Relaxed structures: amorphous Sb32As13Te55

A learned potential made each cell by melting and quenching, and DFT then relaxed it at 0 K.

A cell of the glass, with its volume free (As13Sb31Te54), relaxed in r2SCAN+rVV10:
98
Lattice="14.9385 0 0 0 14.9385 0 0 0 14.9385" pbc="T T T"
Te 0.291 9.7 0.051
Te 7.918 9.814 0.447
Te 4.178 9.871 0.439
Te 10.055 5.05 0.949
Sb 14.134 7.134 0.869
Te 12.983 12.994 0.928
Te 1.145 3.021 1.03
Te 6.689 6.404 0.971
Sb 5.068 4.092 1.085
As 12.576 4.051 1.067
Te 8.971 14.279 1.339
Sb 10.488 11.787 1.561
Te 12.02 8.777 1.97
As 6.055 9.777 2.346
Te 12.219 1.91 2.584
Sb 0.726 0.646 2.655
Te 6.843 2.54 2.699
Te 3.477 14.863 2.77
As 0.368 11.45 2.95
Te 6.331 12.304 2.938
Te 3.4 4.987 3.248
Sb 10.913 6.231 3.431
Te 2.618 10.224 3.389
Te 0.25 7.122 3.473
Te 8.624 7.919 3.626
Te 9.552 0.472 4.157
Sb 13.756 9.549 4.233
Te 11.037 11.708 4.343
Sb 4.653 2.028 4.441
Te 1.085 2.65 4.725
Te 4.463 7.208 4.678
Sb 4.188 12.343 4.83
Te 14.857 13.203 4.871
Sb 12.8 3.455 5.026
Te 9.961 3.957 5.298
Sb 6.825 5.702 5.264
As 8.277 13.637 5.545
Sb 9.588 9.576 5.84
Te 5.89 14.744 5.995
Te 11.788 7.708 6.101
Te 5.5 10.154 6.31
Te 0.842 9.227 6.561
Sb 0.668 0.905 6.914
Te 12.738 1.305 6.898
Te 5.21 3.921 7.084
Sb 1.583 12.02 7.134
Sb 2.534 5.02 7.252
Te 7.985 7.265 7.355
Te 12.32 11.249 7.697
Te 13.631 5.227 7.931
Sb 10.593 5.685 7.918
Sb 9.372 14.477 7.879
Sb 13.513 8.621 8.306
Te 7.71 1.814 8.361
Te 3.714 14.38 8.512
As 5.299 7.047 8.755
Te 1.679 2.834 8.868
Sb 5.183 11.331 8.859
Te 14.653 13.327 8.992
Te 2.528 10.379 9.463
Te 7.949 12.798 9.619
Sb 13.425 3.018 9.734
Te 2.836 6.493 9.66
Sb 6.955 5.139 9.812
Sb 9.466 9.815 9.856
Te 10.554 2.979 10.148
Te 11.076 7.455 10.225
As 11.717 11.224 10.24
Te 6.037 8.983 10.346
Sb 5.97 0.772 10.38
Sb 1.77 14.514 10.553
As 10.789 13.457 10.807
Te 5.234 3.431 11.264
Te 14.749 8.31 11.295
Sb 2.199 11.962 11.842
Te 13.094 14.539 11.895
Te 8.079 6.542 12.118
Sb 1.888 4.334 12.204
Te 13.981 4.632 12.199
Te 4.927 12.429 12.232
Te 8.378 0.596 12.369
As 9.27 10.155 12.552
Sb 13.47 10.518 12.619
Sb 10.492 4.213 12.745
Sb 2.119 8.644 13.023
As 10.178 12.448 13.042
As 5.848 6.891 13.499
Te 11.324 8.881 13.483
Sb 1.515 1.608 13.561
As 6.068 9.417 13.554
Te 4.315 1.241 13.714
As 7.991 13.336 13.759
As 12.597 2.784 13.854
Te 8.655 2.659 14.296
Sb 11.625 0.023 14.353
Te 2.197 6.135 14.419
Te 1.454 13.419 14.763
Sb 4.258 13.547 14.87

A cell of the glass, with its volume free (As13Sb33Te56), relaxed in r2SCAN+rVV10:
102
Lattice="15.2607 0 0 0 15.2607 0 0 0 15.2607" pbc="T T T"
Te 2.275 8.682 0.013
Sb 3.229 1.09 0.219
As 4.36 13.862 0.33
Te 1.169 12.529 0.474
Sb 6.848 14.868 0.559
Te 1.981 4.505 0.71
Sb 9.787 8.636 0.729
As 7.198 3.056 0.843
Sb 6.097 6.76 0.778
Sb 12.643 13.177 1.222
Sb 0.136 7.174 1.437
Te 13.613 9.454 1.609
Te 11.464 0.423 1.746
Te 12.725 5.472 1.703
Sb 14.935 3.154 1.797
Te 8.256 5.293 1.836
Te 9.779 11.23 1.836
Te 1.245 0.569 2.22
Te 5.403 10.057 2.214
Te 5.275 2.229 2.594
As 3.381 4.092 2.959
Te 4.359 6.517 3.022
Te 3.251 11.414 3.225
Te 7.287 14.272 3.274
Sb 0.064 10.704 3.508
Te 10.679 3.205 3.592
Sb 7.497 11.287 3.906
As 10.861 14.726 4.127
Te 8.31 8.354 4.356
Te 1.031 8.35 4.71
Sb 13.472 14.503 4.682
Te 14.006 2.111 4.901
Sb 4.47 14.031 4.895
Te 13.082 6.754 4.963
Sb 10.437 5.624 5.14
Sb 11.13 9.633 5.152
Te 1.545 4.668 5.292
Sb 1.569 1.714 5.441
As 10.619 1.501 5.547
Te 7.085 4.5 5.468
Sb 3.518 9.676 5.516
Te 13.462 11.346 5.581
Te 1.597 13.724 5.816
Sb 6.325 7.178 6.065
Te 9.781 12.049 6.075
Te 8.11 1.218 6.399
Te 5.665 11.937 6.354
Te 14.618 5.403 6.946
Te 4.68 0.77 7.008
Te 13.095 14.4 7.482
Te 11.077 4.492 7.587
Sb 13.308 1.964 7.779
Sb 8.417 10.278 7.838
Te 1.97 10.76 7.799
Te 10.864 8.761 7.856
Sb 8.244 3.914 7.973
Sb 14.575 9.439 8.011
Te 3.457 6.853 8.093
Te 0.983 1.755 8.341
Sb 9.589 14.726 8.311
Te 7.69 6.915 8.59
Sb 1.158 14.176 8.575
Te 3.935 14.506 9.186
Te 5.425 3.499 9.285
Te 10.654 1.627 9.81
Sb 0.998 5.255 9.818
Sb 2.696 8.988 9.987
Te 14.118 11.215 10.012
Te 7.351 14.223 9.958
Sb 5.274 6.189 10.2
Te 10.998 12.563 10.248
Te 15.118 7.776 10.444
Sb 8.32 11.613 10.512
Te 5.453 9.869 10.763
Sb 3.467 2.174 11.107
Te 10.198 5.976 11.137
Te 14.163 3.737 11.223
Te 13.383 0.013 11.658
Sb 7.619 2.913 11.669
Sb 9.992 8.692 11.88
Te 2.863 4.936 12.009
Te 2.025 11.34 11.96
Sb 10.627 14.84 11.968
As 6.998 5.263 12.878
Te 1.488 0.666 13.013
Te 5.518 1.51 12.954
As 13.9 13.032 12.986
Sb 5.079 13.206 13.037
As 4.306 10.607 13.073
As 0.384 3.145 13.306
Te 7.896 8.722 13.803
Te 9.574 2.543 13.851
Sb 9.517 5.382 13.888
Te 14.964 6.397 13.993
Te 11.848 8.539 14.018
Te 11.497 12.469 13.997
Sb 0.326 10.34 14.123
Te 7.626 12.692 14.178
As 12.797 4.873 14.401
As 13.703 2.553 14.727
As 5.569 4.422 14.71
As 14.626 14.283 15.001

A cell of the glass, with its volume free (As13Sb33Te56), relaxed in r2SCAN+rVV10:
102
Lattice="15.1851 0 0 0 15.1851 0 0 0 15.1851" pbc="T T T"
As 3.9 13.047 0.191
Sb 10.678 14.452 0.174
Sb 7.722 6.654 0.381
Sb 6.832 2.854 0.48
Te 0.03 12.912 0.624
Sb 3.558 7.795 0.709
Te 8.07 12.798 0.924
Sb 11.096 2.946 1.001
As 5.47 5.146 1.014
Te 14.207 8.361 1.127
Te 1.614 1.493 1.217
Te 1.499 5.78 1.258
Sb 11.836 6.742 1.465
Sb 5.339 10.93 1.999
Te 11.978 11.799 2.086
Te 5.389 0.882 2.156
Te 13.229 4.31 2.209
Te 9.169 5.351 2.363
Sb 9.716 10.159 2.475
Te 2.772 10.003 2.647
As 1.67 13.078 2.705
Te 13.891 0.348 3.325
Te 6.733 8.719 3.384
As 1.342 0.251 3.505
Te 5.478 4.622 3.549
Te 10.563 0.976 3.647
As 7.031 14.524 3.664
Te 11.106 7.963 4.024
Sb 13.566 9.442 4.043
Te 4.999 12.941 4.21
Sb 8.338 2.7 4.283
Te 4.597 7.091 4.52
As 13.059 13.378 4.67
Te 8.986 11.815 4.789
Te 0.293 12.213 4.789
Sb 12.389 2.642 5.203
Te 15.158 7.261 5.175
Te 6.895 0.749 5.91
Te 10.002 4.186 5.987
Sb 6.215 10.529 6.046
Te 2.794 5.27 6.276
Te 0.591 2.303 6.37
As 4.574 3.16 6.383
Te 3.258 9.76 6.369
As 13.603 5.819 6.725
Te 12.849 10.617 6.669
Te 3.2 14.61 6.97
Sb 10.072 10.477 7.123
Te 12.487 14.02 7.324
Te 6.603 4.421 7.393
Sb 9.619 13.425 7.472
As 12.244 1.465 7.672
Te 7.169 8.385 7.787
Sb 0.503 14.791 7.764
Sb 0.307 4.449 8.141
Sb 9.573 1.598 8.199
As 4.13 6.47 8.222
Te 6.532 12.389 8.349
Te 10.774 7.324 8.435
As 2.412 8.314 8.425
Sb 3.465 2.005 8.599
As 13.38 7.48 8.607
Te 0.482 11.705 8.747
Sb 3.344 12.127 8.776
Te 13.293 3.428 9.672
Te 5.866 1.166 9.802
Sb 6.785 10.084 10.02
Te 3.439 4.739 10.107
Te 9.735 14.612 10.067
Te 9.534 3.586 10.202
Sb 6.467 3.882 10.224
Te 3.613 9.532 10.434
Sb 0.949 0.525 10.511
Te 9.701 10.615 10.643
Te 13.729 6.006 10.807
Te 3.097 13.938 11.101
Sb 10.529 7.981 11.202
Te 7.854 6.937 11.374
Sb 0.353 11.822 11.571
Te 13.95 14.196 11.581
Te 13.692 9.628 11.768
Te 6.54 12.94 12.13
Sb 11.227 1.994 12.298
Sb 1.536 7.308 12.459
Te 0.878 3.558 12.989
Sb 4.193 11.396 13.221
Te 11.14 12.74 13.165
Sb 8.275 4.856 13.326
Te 4.113 6.278 13.29
Te 5.269 2.153 13.398
Sb 8.599 11.308 13.543
Te 8.984 0.932 13.645
Te 11.134 4.638 13.61
As 0.057 5.8 14.205
Te 1.826 9.437 14.318
Te 5.996 9.512 14.379
Sb 1.839 14.602 14.455
Sb 12.832 10.368 14.644
Te 12.922 1.203 14.705
Sb 3.162 3.908 14.652
Te 10.378 8.865 14.678
Sb 6.061 14.46 14.678

A cell of the glass, with its volume free (As13Sb31Te54), relaxed in r2SCAN+rVV10:
98
Lattice="14.8714 0 0 0 14.8714 0 0 0 14.8714" pbc="T T T"
Te 6.279 2.03 0.135
Sb 9.169 12.471 0.268
Te 13.282 0.065 0.607
Te 14.8 10.367 0.592
Te 9.943 5.474 0.823
Sb 3.665 8.221 0.773
Te 8.42 9.418 0.972
Te 2.053 2.217 1.117
Sb 4.321 0.164 1.334
Te 13.999 4.939 1.363
Sb 7.546 6.683 1.777
Te 11.228 2.073 2.121
As 1.316 8.734 2.068
Te 6.517 12.924 2.06
Te 3.443 5.541 2.355
Te 12.197 8.39 2.462
Te 2.063 13.194 2.698
Te 5.251 9.27 2.83
Sb 14.027 12.88 2.844
Te 10.795 12.466 2.868
Sb 0.816 5.977 3.541
Sb 13.555 2.081 3.784
Te 4.792 2.453 3.754
Te 6.897 4.338 3.762
Sb 9.855 9.677 3.807
Te 9.233 1.561 3.918
Sb 11.405 5.866 3.9
Sb 2.463 10.156 4.07
Sb 8.429 13.605 4.121
As 2.035 0.325 4.421
Sb 4.812 6.651 4.606
As 13.3 14.509 4.888
Te 14.505 10.776 4.956
Te 9.108 7.009 5.085
Te 1.274 3.611 5.207
Sb 4.56 0.147 5.544
Te 7.441 10.808 5.524
Te 13.403 7.037 5.61
Te 2.268 7.847 5.741
Te 12.149 3.101 6.11
As 0.452 14.741 6.24
Sb 4.054 4.27 6.308
Te 11.412 10.526 6.288
Te 7.59 0.384 6.643
Te 3.582 12.25 7.013
Te 6.855 4.234 7.29
Sb 14.364 4.497 7.344
Sb 0.381 12.248 7.3
Sb 10.87 14.088 7.385
As 9.12 10.242 7.55
As 3.88 1.626 7.766
Te 5.959 8.272 7.815
Sb 6.578 12.795 7.912
Sb 11.856 7.9 7.978
Te 2.71 5.667 8.463
As 9.13 12.431 8.724
Te 14.345 9.09 8.83
Te 10.556 1.579 8.921
Sb 6.349 1.958 8.895
Te 13.103 13.322 8.991
Te 0.044 2.244 9.103
Sb 3.055 14.212 9.097
Sb 3.459 9.645 9.173
Te 8.998 5.511 9.608
Te 12.432 5.482 9.712
Te 6.202 10.255 9.76
Sb 6.232 6.057 9.994
Sb 2.421 3.349 10.1
Te 5.505 13.774 10.424
Te 14.789 6.632 10.682
Te 10.708 9.437 10.682
Te 1.9 11.454 11.011
Te 8.922 0.669 11.089
Sb 13.393 10.388 11.316
Sb 10.121 12.21 11.282
Te 5.826 3.525 11.416
Te 3.379 7.851 11.436
Te 0.595 0.595 12.078
As 3.242 0.976 12.119
As 9.578 6.3 12.079
Sb 7.271 7.675 12.364
Te 1.312 4.678 12.525
Te 7.69 11.837 12.612
As 10.934 0.529 12.829
Te 11.471 3.099 12.909
As 2.444 9.785 12.989
Te 14.259 8.309 13.149
As 7.202 0.071 13.428
Sb 8.78 4.14 13.421
Te 3.903 13.697 13.645
Sb 3.811 3.117 13.752
Te 0.314 13.407 13.941
Te 11.703 11.37 14.053
Te 4.613 10.704 14.248
Te 6.095 5.966 14.28
Sb 14.59 2.717 14.362
As 9.29 0.316 14.72
Sb 10.908 8.594 14.702

A cell of the glass, with its volume free (As13Sb33Te56), relaxed in r2SCAN+rVV10:
102
Lattice="15.206 0 0 0 15.206 0 0 0 15.206" pbc="T T T"
Te 14.296 5.894 0.464
Sb 11.696 2.549 0.749
Te 5.619 7.77 0.723
Te 7.305 14.459 0.65
Te 14.759 0.915 0.882
Te 1.599 10.385 0.937
Sb 3.173 5.795 0.978
Te 8.894 3.079 1.181
Te 10.801 7.22 1.222
Sb 0.624 13.146 1.155
Te 5.042 11.083 1.686
Sb 14.228 9.605 2.012
Sb 4.91 13.926 2.075
Te 4.798 3.438 2.192
Te 13.217 12.22 2.35
As 2.999 1.535 2.65
Te 0.592 2.708 2.814
Te 9.586 10.81 2.754
Sb 8.261 0.765 2.91
As 6.844 7.637 3.001
Sb 9.161 5.581 3.05
Te 10.847 14.868 3.206
As 12.142 7.883 3.347
Sb 13.87 5.771 3.641
Te 1.29 7.27 3.615
Te 11.428 3.836 3.813
Sb 2.795 10.422 3.786
Sb 6.969 10.372 3.829
Te 2.085 13.164 4.243
Te 6.879 13.489 4.388
Te 4.831 7.118 4.561
Te 0.042 9.484 4.802
Sb 9.953 12.632 4.857
Te 4.1 1.11 5.043
Sb 4.913 4.293 5.003
As 10.182 7.173 5.11
Te 7.737 3.94 5.167
As 0.11 0.452 5.447
Te 1.526 4.283 5.798
Te 12.366 11.195 5.859
Te 4.603 10.456 6.317
As 7.896 7.343 6.374
Sb 11.036 5.078 6.517
Te 13.486 6.502 6.597
Sb 0.38 13.229 6.578
Sb 13.279 1.736 6.704
Sb 5.257 13.132 6.728
Te 8.307 9.965 6.779
Sb 8.37 0.371 7.043
Sb 2 1.667 6.982
Sb 11.026 9.117 7.101
Te 12.123 14.597 7.68
As 5.065 5.294 7.9
Te 5.949 1.487 7.992
Te 1.638 8.313 7.952
Sb 0.692 5.247 8.334
Te 7.662 13.133 8.31
Sb 7.441 3.998 8.441
Te 2.456 13.865 8.519
Te 9.145 6.657 8.567
Te 14.83 2.36 9.01
Te 5.499 7.644 8.978
As 14.39 8.954 9.067
As 10.034 0.309 9.201
Te 3.279 4.225 9.502
Te 10.718 2.79 9.644
Te 14.197 11.338 10.184
Sb 3.026 7.782 10.407
Sb 10.484 10.287 10.367
Te 7.625 10.39 10.419
Te 3.537 10.578 10.765
Te 7.765 0.308 11.249
Sb 5.24 1.637 11.21
Sb 12.741 1.569 11.212
Te 6.844 4.494 11.202
As 2.021 13.882 11.185
Te 14.859 7.739 11.318
Te 4.632 13.999 11.251
Te 1.494 1.213 11.844
Te 10.681 7.79 11.797
Te 10.737 12.664 11.899
Te 13.746 3.919 12.257
As 9.133 4.128 12.474
Sb 7.973 7.966 12.619
Sb 0.042 10.376 12.671
As 1.758 5.18 12.884
Sb 7.217 11.766 12.896
Te 4.818 10.196 13.221
Sb 8.379 1.755 13.62
Sb 4.347 5.143 13.615
Te 11.104 0.721 13.696
Te 14.442 13.353 13.743
Te 2.299 7.585 13.897
Te 5.164 2.296 14.047
Te 12.939 9.635 14.214
Sb 11.978 4.928 14.264
Te 8.136 5.689 14.423
Sb 2.216 1.294 14.619
Te 8.59 9.953 14.561
Sb 11.943 12.256 14.653
Te 3.174 13.801 14.719
As 1.089 4.237 15.05
